Relaxed point defects in ThPrSmAl4 (Imm2)

Each is one defect in a periodic cell, named by the atoms that it adds and removes. Nearby atoms may have rearranged, and its site needn't be the most stable one. Unless it was free, the lattice is the bulk crystal's, which may come from another functional.

One interstitial H atom (Al8HPr2Sm2Th2, net moment 1.1 μB), relaxed in r2SCAN with the lattice free:
15
Lattice="-4.3112 -4.3259 0 -2.156 2.1634 9.731 -8.6241 8.6537 19.462" pbc="T T T"
Sm -2.096 1.959 6.197
Al -4.405 -0.014 7.153
Al -4.253 2.148 8.548
Th -6.409 -0.015 9.813
Al -4.253 2.148 11.073
Al -8.551 0.013 12.467
Pr -6.347 2.155 13.502
Sm -8.566 4.501 15.928
Al -10.568 2.148 16.884
Al -10.721 4.312 18.277
Th -8.565 6.475 19.527
Al -10.721 4.312 20.8
Al -10.734 6.448 22.198
Pr -8.628 8.632 23.233
H -10.721 8.639 24.451
